Relaxed structures: Si0.0625Ge0.9375/Si0.4375Ge0.5Sn0.0625 on Si0.21875Ge0.78125(001)

Each layer is strained to the substrate's lattice, and an alloy is one quasirandom cell.

Bulk Si0.0625Ge0.9375, strained in its (001) plane (Si0.0625Ge0.9375), relaxed in r2SCAN+rVV10:
{"group": "C2", "cell": {"a": 11.204, "b": 11.204, "c": 11.325, "beta": 90.0}, "sites": [["Ge", "2a", 0, 0.0036, 0], ["Ge", "2a", 0, 0.4999, 0], ["Ge", "2b", 0, 0, 0.5], ["Ge", "2b", 0, 0.4994, 0.5], ["Ge", "4c", 0.0002, 0.7503, 0.7505], ["Ge", "4c", 0.0018, 0.2482, 0.7521], ["Ge", "4c", 0.1244, 0.125, 0.3744], ["Ge", "4c", 0.1249, 0.3744, 0.6256], ["Ge", "4c", 0.125, 0.8756, 0.1245], ["Ge", "4c", 0.125, 0.3744, 0.1244], ["Ge", "4c", 0.1251, 0.8756, 0.6255], ["Ge", "4c", 0.1256, 0.625, 0.8755], ["Ge", "4c", 0.1256, 0.6249, 0.3745], ["Ge", "4c", 0.2479, 0.0015, 0.7527], ["Ge", "4c", 0.2482, 0.2483, 0.9979], ["Ge", "4c", 0.2497, 0.2503, 0.4994], ["Ge", "4c", 0.25, 0, 0.2501], ["Si", "4c", 0.1244, 0.125, 0.8756]]}

Bulk Si0.4375Ge0.5Sn0.0625, strained in its (001) plane (16 Ge, 14 Si and 2 Sn atoms), relaxed in r2SCAN+rVV10:
32
Lattice="7.9224 0 0 0 7.9224 0 0 0 11.21" pbc="T T T"
Si 3.98 0.015 0.653
Ge 7.901 0.03 0.677
Si 0.001 3.93 0.703
Ge 3.96 3.953 0.678
Ge 2.028 -0.001 2.048
Si 1.972 3.964 2.048
Si 5.953 3.964 2.042
Ge 5.894 7.92 2.046
Ge 2.097 2.017 3.435
Ge 5.838 1.998 3.401
Ge 5.944 5.93 3.446
Ge 1.982 5.911 3.477
Si 3.991 2.006 4.889
Sn 7.91 1.952 4.906
Ge 3.984 5.915 4.9
Ge 7.903 5.98 4.911
Ge 3.967 0.029 6.299
Si 4.078 3.929 6.25
Ge 7.799 4.05 6.362
Si 0.001 7.841 6.408
Sn 2.028 3.956 7.754
Si 5.887 3.963 7.759
Ge 1.973 7.914 7.77
Ge 5.952 7.914 7.766
Si 5.938 2.005 9.136
Si 5.914 5.912 9.11
Si 1.976 1.893 9.234
Si 1.996 6.019 9.206
Si 3.975 1.95 10.511
Si 7.903 2.004 10.512
Ge 7.901 5.915 10.51
Ge 3.977 5.979 10.513

A superlattice of the two layers (71 Ge, 22 Si and 3 Sn atoms), relaxed in r2SCAN:
96
Lattice="7.9224 0 0 0 7.9224 0 0 0 33.8022" pbc="T T T"
Ge 3.927 0.021 0.659
Ge 3.949 3.936 0.674
Ge 0.003 4.05 0.779
Ge 0.03 7.825 0.79
Ge 2.002 3.981 2.146
Ge 5.914 3.981 2.134
Si 2.007 7.904 2.124
Ge 5.911 7.903 2.118
Ge 1.982 1.949 3.507
Ge 5.939 1.977 3.525
Ge 2.015 5.976 3.549
Ge 5.908 5.947 3.568
Ge 0.004 1.974 4.94
Ge 3.957 1.975 4.945
Ge 3.957 5.949 5.004
Ge 0.004 5.952 4.95
Ge 0 0.009 6.38
Ge 3.962 0.015 6.393
Ge 3.958 3.949 6.383
Ge 0.005 3.956 6.37
Ge 1.981 0.014 7.803
Ge 5.943 0.014 7.803
Ge 1.982 3.954 7.803
Ge 5.942 3.954 7.802
Ge 2.007 1.983 9.24
Ge 5.918 1.978 9.244
Ge 1.982 5.947 9.208
Ge 5.944 5.951 9.212
Ge 0.004 1.981 10.632
Si 3.96 1.975 10.634
Ge 0.005 5.952 10.632
Ge 3.961 5.956 10.631
Ge 3.966 3.937 12.007
Ge 0 3.962 12.037
Ge 0.029 0.01 12.061
Ge 3.938 0.033 12.054
Ge 1.99 3.957 13.432
Ge 5.937 3.958 13.446
Si 1.978 0.012 13.452
Ge 5.951 0.014 13.461
Ge 1.983 1.967 14.847
Ge 1.977 5.963 14.819
Ge 5.946 1.993 14.888
Ge 5.953 5.941 14.86
Ge 3.951 5.964 16.237
Ge 0.017 2.019 16.296
Ge 3.951 1.97 16.292
Ge 0.018 5.912 16.288
Si 3.949 7.899 17.62
Ge 0.022 0.005 17.674
Si 0.015 3.965 17.714
Ge 3.955 3.998 17.681
Si 5.954 3.981 19.031
Ge 5.892 7.904 18.991
Si 1.977 3.981 19.056
Ge 2.042 7.907 19.064
Ge 2.107 2.02 20.421
Ge 5.836 1.988 20.356
Ge 5.944 5.94 20.435
Ge 1.986 5.909 20.496
Sn 7.905 1.947 21.873
Si 4.001 2.004 21.867
Ge 3.993 5.915 21.898
Ge 7.899 5.982 21.906
Si 4.084 3.923 23.233
Ge 3.969 0.032 23.285
Ge 7.795 4.042 23.34
Si 0 7.846 23.391
Sn 2.028 3.949 24.732
Si 5.887 3.956 24.738
Ge 5.954 7.915 24.746
Ge 1.971 7.914 24.752
Si 5.937 2.003 26.111
Si 5.915 5.908 26.079
Si 1.975 1.888 26.217
Si 1.995 6.017 26.184
Si 3.98 1.942 27.485
Si 7.895 2.001 27.485
Ge 7.893 5.91 27.483
Ge 3.983 5.977 27.485
Si 3.992 0.011 28.841
Ge 7.883 0.028 28.855
Ge 3.962 3.946 28.85
Si 7.914 3.924 28.884
Si 1.971 3.956 30.206
Si 5.943 3.955 30.226
Ge 2.018 7.917 30.196
Ge 5.895 7.917 30.263
Ge 2.085 2.004 31.58
Ge 5.827 2.012 31.619
Ge 1.977 5.91 31.612
Ge 5.939 5.904 31.648
Sn 0.007 1.976 33.089
Si 3.944 1.993 33.065
Ge 0.009 5.936 33.072
Ge 3.946 5.925 33.058
